Relaxed point defects in TiNb2MoWTc2 (Pnma)

Each is one defect in a periodic cell, named by the atoms that it adds and removes. Nearby atoms may have rearranged, and its site needn't be the most stable one. Unless it was free, the lattice is the bulk crystal's, which may come from another functional.

One Ti vacancy (Mo16Nb32Tc32Ti15W16), relaxed in r2SCAN:
111
Lattice="6.3242 -6.3252 0 12.6484 0 0 25.2967 0 22.2168" pbc="T T T"
W 5.53 -3.954 0.758
Mo 8.7 -3.951 0.766
W 11.853 -3.953 0.753
Mo 15.023 -3.953 0.756
Mo 2.373 -0.79 0.764
W 5.529 -0.79 0.751
Mo 8.698 -0.79 0.758
W 11.853 -0.791 0.762
Nb 10.274 -5.54 2.477
Nb 13.44 -5.535 2.471
Nb 16.599 -5.535 2.475
Nb 19.765 -5.534 2.458
Nb 7.11 -2.371 2.471
Nb 10.268 -2.376 2.468
Nb 13.439 -2.37 2.47
Nb 16.596 -2.372 2.467
Tc 8.662 -3.984 4.03
Tc 18.19 -3.965 4.005
Tc 11.839 -3.943 3.999
Tc 15.023 -3.948 4.001
Tc 5.527 -0.796 3.994
Tc 8.704 -0.808 4.006
Tc 11.882 -0.765 4.026
Tc 15.006 -0.782 4.013
Ti 16.608 -2.363 5.55
Ti 13.431 -5.541 5.553
Ti 16.585 -5.535 5.555
Tc 19.776 -5.521 5.566
Ti 22.91 -5.516 5.575
Ti 10.27 -2.377 5.572
Ti 13.437 -2.387 5.554
Ti 19.78 -2.385 5.573
Tc 18.219 -3.979 7.08
Tc 15.039 -3.933 7.133
Tc 24.51 -3.947 7.119
Tc 11.867 -0.779 7.098
Tc 14.994 -0.751 7.089
Tc 18.172 -0.798 7.111
Tc 21.35 -0.784 7.127
Nb 19.795 -5.499 8.606
Nb 22.907 -5.503 8.616
Nb 26.084 -5.534 8.646
Nb 13.432 -2.356 8.645
Nb 19.792 -2.39 8.608
Nb 22.898 -2.4 8.614
Nb 16.618 -5.537 8.65
Nb 16.615 -2.359 8.65
Mo 18.199 -3.947 10.336
Mo 24.504 -3.947 10.349
W 15.022 -0.776 10.342
Mo 18.191 -0.786 10.339
Mo 24.516 -0.784 10.332
W 21.343 -3.95 10.366
W 27.67 -3.947 10.357
W 21.346 -0.796 10.354
W 22.936 -5.531 11.847
W 29.261 -5.531 11.845
W 16.612 -2.364 11.847
W 22.937 -2.365 11.849
Mo 19.763 -5.531 11.853
Mo 26.088 -5.531 11.853
Mo 19.763 -2.365 11.852
Mo 26.088 -2.363 11.851
Nb 21.348 -3.948 13.566
Nb 24.516 -3.948 13.574
Nb 27.672 -3.948 13.568
Nb 30.838 -3.949 13.571
Nb 18.191 -0.786 13.572
Nb 21.348 -0.784 13.569
Nb 24.515 -0.785 13.569
Nb 27.671 -0.786 13.566
Tc 22.929 -5.53 15.089
Tc 26.093 -5.53 15.096
Tc 29.254 -5.53 15.089
Tc 32.416 -5.531 15.095
Tc 19.768 -2.367 15.096
Tc 22.93 -2.367 15.088
Tc 26.093 -2.367 15.097
Tc 29.254 -2.368 15.088
Ti 30.834 -3.95 16.661
Ti 24.509 -3.95 16.661
Ti 27.672 -3.95 16.661
Ti 33.996 -3.949 16.662
Ti 21.347 -0.788 16.661
Ti 24.51 -0.787 16.659
Ti 27.671 -0.787 16.66
Ti 30.834 -0.787 16.659
Tc 29.253 -5.532 18.224
Tc 32.413 -5.532 18.232
Tc 35.576 -5.532 18.223
Tc 38.737 -5.532 18.231
Tc 26.089 -2.369 18.231
Tc 29.252 -2.369 18.224
Tc 32.413 -2.37 18.23
Tc 35.576 -2.37 18.224
Nb 27.673 -3.951 19.748
Nb 27.672 -0.789 19.75
Nb 33.996 -0.789 19.748
Nb 30.829 -3.952 19.754
Nb 33.997 -3.952 19.751
Nb 37.153 -3.952 19.753
Nb 24.505 -0.789 19.755
Nb 30.829 -0.789 19.753
W 32.415 -5.534 21.475
Mo 35.57 -5.533 21.471
W 38.739 -5.534 21.474
Mo 41.895 -5.534 21.471
Mo 29.246 -2.371 21.467
W 32.415 -2.371 21.476
Mo 35.571 -2.371 21.469
W 38.739 -2.37 21.476

One Nb vacancy (Mo16Nb31Tc32Ti16W16), relaxed in r2SCAN:
111
Lattice="6.3242 -6.3252 0 12.6484 0 0 25.2967 0 22.2168" pbc="T T T"
W 11.855 -3.956 0.75
W 5.532 -3.957 0.753
Mo 8.699 -3.956 0.76
Mo 15.024 -3.957 0.756
Mo 2.375 -0.793 0.755
W 5.532 -0.794 0.751
Mo 8.7 -0.794 0.755
W 11.855 -0.792 0.754
Nb 10.276 -5.534 2.471
Nb 13.443 -5.538 2.469
Nb 16.599 -5.537 2.477
Nb 19.763 -5.534 2.478
Nb 7.118 -2.375 2.472
Nb 10.273 -2.373 2.472
Nb 13.438 -2.376 2.467
Nb 16.601 -2.377 2.471
Tc 8.695 -3.962 4.023
Tc 11.857 -3.954 3.995
Tc 18.183 -3.956 4.006
Tc 15.019 -3.949 4.007
Tc 5.528 -0.792 4
Tc 8.697 -0.794 4.004
Tc 11.865 -0.792 4.015
Tc 15.018 -0.791 3.989
Ti 10.279 -2.374 5.547
Ti 19.785 -5.558 5.609
Ti 13.438 -5.535 5.553
Ti 16.615 -5.529 5.555
Ti 22.915 -5.54 5.558
Ti 13.443 -2.363 5.558
Ti 16.578 -2.351 5.563
Ti 19.756 -2.386 5.554
Tc 15.025 -3.958 7.131
Tc 18.196 -3.968 7.129
Tc 24.495 -3.944 7.114
Tc 18.185 -0.796 7.122
Tc 21.359 -0.806 7.131
Tc 21.31 -3.987 7.163
Tc 11.889 -0.756 7.155
Nb 22.882 -5.573 8.596
Nb 16.61 -5.535 8.648
Nb 26.076 -5.526 8.645
Nb 16.591 -2.361 8.604
Nb 19.758 -2.376 8.643
Nb 22.939 -2.384 8.646
Nb 13.473 -2.323 8.591
Tc 19.778 -5.541 8.669
Mo 18.208 -3.979 10.319
W 21.331 -3.973 10.34
Mo 24.506 -3.95 10.333
W 27.673 -3.937 10.345
W 14.996 -0.772 10.332
Mo 18.168 -0.802 10.339
Mo 24.524 -0.785 10.339
W 21.345 -0.797 10.354
W 22.926 -5.535 11.829
Mo 26.082 -5.534 11.845
W 29.26 -5.535 11.838
W 16.603 -2.371 11.839
Mo 19.759 -2.382 11.843
W 22.932 -2.379 11.843
Mo 26.082 -2.371 11.835
Mo 19.762 -5.539 11.851
Nb 21.342 -3.954 13.56
Nb 24.51 -3.956 13.567
Nb 27.667 -3.956 13.563
Nb 30.833 -3.955 13.557
Nb 18.186 -0.793 13.567
Nb 21.342 -0.793 13.565
Nb 24.508 -0.793 13.566
Nb 27.668 -0.795 13.55
Tc 22.925 -5.537 15.077
Tc 26.088 -5.537 15.089
Tc 29.25 -5.536 15.08
Tc 32.412 -5.537 15.088
Tc 19.763 -2.375 15.087
Tc 22.925 -2.375 15.084
Tc 26.089 -2.374 15.085
Tc 29.249 -2.374 15.08
Ti 24.506 -3.955 16.655
Ti 27.669 -3.954 16.657
Ti 30.831 -3.956 16.653
Ti 33.992 -3.957 16.657
Ti 21.345 -0.793 16.658
Ti 24.508 -0.792 16.658
Ti 27.668 -0.792 16.655
Ti 30.829 -0.793 16.657
Tc 29.251 -5.536 18.218
Tc 32.411 -5.537 18.225
Tc 35.574 -5.537 18.218
Tc 38.735 -5.536 18.226
Tc 26.088 -2.374 18.225
Tc 29.25 -2.374 18.218
Tc 32.411 -2.375 18.226
Tc 35.575 -2.374 18.219
Nb 27.672 -3.955 19.745
Nb 33.996 -3.955 19.747
Nb 37.152 -3.956 19.75
Nb 27.672 -0.793 19.747
Nb 30.828 -0.793 19.75
Nb 33.996 -0.793 19.745
Nb 30.829 -3.956 19.751
Nb 24.504 -0.793 19.751
W 32.415 -5.537 21.474
Mo 35.571 -5.537 21.465
W 38.74 -5.538 21.471
Mo 41.896 -5.537 21.466
Mo 29.247 -2.375 21.466
W 32.416 -2.375 21.472
Mo 35.571 -2.374 21.467
W 38.739 -2.374 21.471

One W vacancy (Mo16Nb32Tc32Ti16W15), relaxed in r2SCAN:
111
Lattice="6.3242 -6.3252 0 12.6484 0 0 25.2967 0 22.2168" pbc="T T T"
W 5.531 -3.953 0.746
W 11.855 -3.953 0.747
W 5.53 -0.791 0.747
W 11.855 -0.791 0.746
Mo 8.699 -3.953 0.753
Mo 15.023 -3.953 0.751
Mo 2.375 -0.79 0.753
Mo 8.699 -0.791 0.751
Nb 10.274 -5.535 2.471
Nb 13.441 -5.535 2.466
Nb 16.598 -5.535 2.469
Nb 19.766 -5.535 2.466
Nb 7.117 -2.372 2.465
Nb 10.274 -2.372 2.471
Nb 13.441 -2.372 2.465
Nb 16.598 -2.372 2.471
Tc 8.695 -3.954 4.002
Tc 11.858 -3.954 3.995
Tc 15.019 -3.953 3.998
Tc 18.183 -3.953 3.991
Tc 5.534 -0.79 3.995
Tc 8.695 -0.791 3.998
Tc 11.858 -0.791 3.991
Tc 15.019 -0.79 4.002
Ti 13.441 -5.535 5.557
Ti 16.6 -5.535 5.559
Ti 19.761 -5.535 5.556
Ti 22.924 -5.535 5.562
Ti 10.276 -2.37 5.557
Ti 13.438 -2.372 5.556
Ti 16.6 -2.374 5.557
Ti 19.762 -2.372 5.556
Tc 15.017 -3.95 7.13
Tc 18.182 -3.951 7.123
Tc 21.347 -3.956 7.137
Tc 24.503 -3.955 7.128
Tc 11.858 -0.793 7.123
Tc 15.022 -0.788 7.137
Tc 18.179 -0.789 7.128
Tc 21.341 -0.794 7.13
Nb 16.602 -5.535 8.644
Nb 13.434 -2.372 8.642
Nb 19.758 -2.372 8.642
Nb 19.774 -5.535 8.65
Nb 22.927 -5.535 8.655
Nb 26.069 -5.535 8.65
Nb 16.602 -2.357 8.655
Nb 22.926 -2.387 8.655
W 21.361 -3.977 10.404
Mo 24.484 -3.977 10.398
Mo 18.19 -3.948 10.356
W 27.659 -3.949 10.361
W 15.036 -0.767 10.404
Mo 18.16 -0.767 10.398
W 21.335 -0.795 10.361
Mo 24.514 -0.796 10.356
Mo 19.761 -5.535 11.86
Mo 26.08 -5.535 11.857
W 29.253 -5.535 11.855
W 16.607 -2.372 11.854
Mo 19.762 -2.373 11.861
W 22.931 -2.371 11.854
Mo 26.086 -2.371 11.861
Nb 21.378 -3.985 13.541
Nb 27.702 -0.759 13.541
Nb 24.479 -3.984 13.551
Nb 27.658 -3.945 13.573
Nb 30.844 -3.946 13.579
Nb 18.155 -0.76 13.551
Nb 21.334 -0.799 13.573
Nb 24.52 -0.798 13.579
Tc 22.928 -5.535 15.094
Tc 26.079 -5.535 15.084
Tc 29.25 -5.535 15.088
Tc 32.426 -5.535 15.083
Tc 19.766 -2.372 15.088
Tc 22.926 -2.383 15.076
Tc 26.09 -2.372 15.088
Tc 29.25 -2.361 15.076
Ti 27.67 -3.953 16.654
Ti 30.832 -3.954 16.655
Ti 24.514 -3.947 16.653
Ti 33.988 -3.947 16.651
Ti 21.346 -0.791 16.654
Ti 24.508 -0.79 16.655
Ti 27.664 -0.797 16.651
Ti 30.838 -0.797 16.653
Tc 29.251 -5.535 18.218
Tc 32.413 -5.535 18.221
Tc 35.576 -5.535 18.22
Tc 38.736 -5.535 18.221
Tc 26.088 -2.372 18.224
Tc 29.251 -2.372 18.214
Tc 32.412 -2.372 18.224
Tc 35.576 -2.372 18.214
Nb 27.672 -3.954 19.742
Nb 30.829 -3.954 19.747
Nb 33.996 -3.953 19.743
Nb 37.153 -3.953 19.748
Nb 24.504 -0.79 19.747
Nb 27.672 -0.791 19.743
Nb 30.829 -0.791 19.748
Nb 33.997 -0.79 19.742
W 32.416 -5.535 21.467
Mo 35.571 -5.535 21.462
W 38.74 -5.535 21.467
Mo 41.895 -5.535 21.464
Mo 29.247 -2.372 21.461
W 32.416 -2.372 21.467
Mo 35.571 -2.372 21.461
W 38.74 -2.372 21.467

One Mo vacancy (Mo15Nb32Tc32Ti16W16), relaxed in r2SCAN:
111
Lattice="6.3242 -6.3252 0 12.6484 0 0 25.2967 0 22.2168" pbc="T T T"
W 5.53 -3.953 0.747
W 11.854 -3.953 0.746
W 5.53 -0.791 0.746
W 11.854 -0.791 0.747
Mo 8.698 -3.953 0.752
Mo 15.023 -3.953 0.751
Mo 2.374 -0.79 0.752
Mo 8.699 -0.791 0.751
Nb 10.273 -5.535 2.47
Nb 13.441 -5.535 2.464
Nb 16.598 -5.535 2.47
Nb 19.765 -5.535 2.466
Nb 7.117 -2.372 2.466
Nb 10.273 -2.372 2.469
Nb 13.441 -2.372 2.466
Nb 16.598 -2.372 2.469
Tc 8.695 -3.953 4.001
Tc 11.858 -3.953 3.99
Tc 15.019 -3.953 3.997
Tc 18.183 -3.953 3.994
Tc 5.534 -0.791 3.99
Tc 8.695 -0.791 3.997
Tc 11.858 -0.79 3.994
Tc 15.019 -0.79 4.001
Ti 13.439 -5.535 5.558
Ti 16.598 -5.535 5.557
Ti 19.763 -5.535 5.563
Ti 22.927 -5.535 5.556
Ti 10.277 -2.372 5.556
Ti 13.439 -2.374 5.556
Ti 16.601 -2.372 5.556
Ti 19.764 -2.37 5.556
Tc 15.024 -3.95 7.129
Tc 18.183 -3.955 7.127
Tc 21.343 -3.956 7.136
Tc 24.504 -3.951 7.122
Tc 11.859 -0.789 7.127
Tc 15.018 -0.788 7.136
Tc 18.18 -0.793 7.122
Tc 21.348 -0.794 7.129
Nb 26.085 -5.535 8.639
Nb 13.437 -2.359 8.649
Nb 16.606 -2.372 8.646
Nb 19.761 -2.385 8.649
Nb 22.93 -2.372 8.646
Nb 16.617 -5.535 8.654
Nb 19.761 -5.535 8.653
Nb 22.915 -5.535 8.653
Mo 18.207 -3.972 10.394
W 21.323 -3.972 10.399
Mo 24.506 -3.948 10.356
W 27.669 -3.949 10.362
W 14.999 -0.772 10.399
Mo 18.182 -0.795 10.356
W 21.345 -0.795 10.362
Mo 24.531 -0.771 10.394
W 22.927 -5.535 11.855
Mo 26.084 -5.535 11.86
W 29.257 -5.535 11.853
W 16.603 -2.372 11.857
Mo 19.758 -2.378 11.86
W 22.928 -2.372 11.857
Mo 26.082 -2.366 11.86
Nb 21.311 -3.984 13.542
Nb 27.635 -0.76 13.542
Nb 30.86 -3.983 13.552
Nb 24.501 -3.945 13.579
Nb 27.672 -3.945 13.573
Nb 18.177 -0.799 13.579
Nb 21.348 -0.799 13.573
Nb 24.536 -0.761 13.552
Tc 22.913 -5.535 15.076
Tc 26.087 -5.535 15.095
Tc 29.258 -5.535 15.077
Tc 32.41 -5.535 15.101
Tc 19.763 -2.382 15.084
Tc 22.924 -2.372 15.082
Tc 26.087 -2.362 15.084
Tc 29.248 -2.372 15.082
Ti 24.505 -3.953 16.655
Ti 27.667 -3.953 16.655
Ti 30.823 -3.947 16.653
Ti 33.997 -3.948 16.651
Ti 21.343 -0.791 16.655
Ti 24.499 -0.797 16.653
Ti 27.673 -0.796 16.651
Ti 30.829 -0.79 16.655
Tc 29.25 -5.535 18.214
Tc 32.41 -5.535 18.226
Tc 35.573 -5.535 18.214
Tc 38.734 -5.535 18.225
Tc 26.086 -2.371 18.222
Tc 29.249 -2.372 18.217
Tc 32.41 -2.373 18.222
Tc 35.574 -2.372 18.217
Nb 27.67 -3.954 19.742
Nb 30.827 -3.953 19.748
Nb 33.995 -3.953 19.743
Nb 37.152 -3.954 19.747
Nb 24.503 -0.791 19.748
Nb 27.671 -0.791 19.743
Nb 30.828 -0.79 19.747
Nb 33.995 -0.79 19.742
W 32.414 -5.535 21.468
Mo 35.57 -5.535 21.462
W 38.739 -5.535 21.469
Mo 41.894 -5.535 21.462
Mo 29.246 -2.372 21.462
W 32.415 -2.372 21.467
Mo 35.57 -2.372 21.462
W 38.739 -2.372 21.467

One Tc vacancy (Mo16Nb32Tc31Ti16W16), relaxed in r2SCAN:
111
Lattice="6.3242 -6.3252 0 12.6484 0 0 25.2967 0 22.2168" pbc="T T T"
W 5.53 -3.954 0.745
Mo 8.699 -3.953 0.75
W 11.855 -3.953 0.745
Mo 15.024 -3.953 0.75
Mo 2.375 -0.791 0.75
W 5.531 -0.791 0.745
Mo 8.699 -0.79 0.75
W 11.854 -0.79 0.745
Nb 10.274 -5.535 2.467
Nb 13.441 -5.535 2.465
Nb 16.598 -5.535 2.47
Nb 19.765 -5.535 2.465
Nb 7.117 -2.372 2.464
Nb 10.274 -2.372 2.469
Nb 13.441 -2.372 2.464
Nb 16.598 -2.372 2.469
Tc 8.695 -3.953 3.994
Tc 11.858 -3.953 3.986
Tc 15.018 -3.953 3.994
Tc 18.183 -3.953 3.986
Tc 5.534 -0.791 3.986
Tc 8.694 -0.791 3.994
Tc 11.859 -0.791 3.986
Tc 15.019 -0.79 3.994
Ti 13.437 -5.535 5.555
Ti 16.6 -5.535 5.555
Ti 19.764 -5.535 5.555
Ti 22.925 -5.535 5.554
Ti 10.276 -2.373 5.556
Ti 13.438 -2.372 5.558
Ti 16.6 -2.371 5.556
Ti 19.762 -2.372 5.558
Tc 15.02 -3.953 7.127
Tc 18.18 -3.953 7.12
Tc 21.344 -3.953 7.129
Tc 24.505 -3.953 7.121
Tc 11.856 -0.791 7.12
Tc 15.02 -0.791 7.129
Tc 18.181 -0.791 7.121
Tc 21.344 -0.791 7.127
Nb 16.602 -5.535 8.646
Nb 19.758 -5.535 8.643
Nb 26.085 -5.535 8.644
Nb 13.435 -2.372 8.646
Nb 16.602 -2.373 8.648
Nb 19.759 -2.372 8.646
Nb 22.926 -2.371 8.648
Nb 22.926 -5.535 8.65
Mo 18.186 -3.951 10.361
W 21.337 -3.952 10.369
Mo 24.51 -3.952 10.364
W 27.662 -3.951 10.367
W 15.013 -0.792 10.369
Mo 18.186 -0.792 10.364
W 21.338 -0.793 10.367
Mo 24.51 -0.793 10.361
Mo 19.769 -5.535 11.868
W 22.929 -5.535 11.85
Mo 26.074 -5.535 11.869
W 29.252 -5.535 11.855
W 16.604 -2.362 11.863
Mo 19.759 -2.372 11.877
W 22.928 -2.382 11.863
Mo 26.083 -2.372 11.877
Nb 21.369 -3.98 13.607
Nb 24.482 -3.98 13.615
Nb 27.659 -3.947 13.565
Nb 30.84 -3.947 13.569
Nb 18.158 -0.764 13.615
Nb 21.335 -0.797 13.565
Nb 24.516 -0.797 13.569
Nb 27.693 -0.764 13.607
Tc 26.092 -5.535 15.098
Tc 29.25 -5.535 15.083
Tc 32.411 -5.535 15.097
Tc 19.765 -2.372 15.105
Tc 22.925 -2.369 15.089
Tc 26.089 -2.372 15.105
Tc 29.249 -2.374 15.089
Ti 34.004 -3.964 16.65
Ti 27.68 -0.78 16.65
Ti 24.497 -3.963 16.652
Ti 27.665 -3.949 16.664
Ti 30.836 -3.949 16.664
Ti 21.341 -0.795 16.664
Ti 24.512 -0.795 16.664
Ti 30.821 -0.78 16.652
Tc 29.251 -5.535 18.216
Tc 32.418 -5.535 18.219
Tc 35.575 -5.535 18.236
Tc 38.73 -5.535 18.22
Tc 26.088 -2.372 18.225
Tc 29.251 -2.366 18.212
Tc 32.412 -2.372 18.225
Tc 35.575 -2.378 18.212
Nb 27.673 -3.954 19.744
Nb 30.828 -3.954 19.749
Nb 33.994 -3.951 19.745
Nb 37.156 -3.951 19.75
Nb 24.503 -0.789 19.749
Nb 27.67 -0.793 19.745
Nb 30.832 -0.793 19.75
Nb 33.997 -0.79 19.744
W 32.415 -5.535 21.466
Mo 35.571 -5.535 21.463
W 38.74 -5.535 21.466
Mo 41.895 -5.535 21.464
Mo 29.247 -2.373 21.461
W 32.416 -2.372 21.467
Mo 35.571 -2.371 21.461
W 38.74 -2.372 21.467
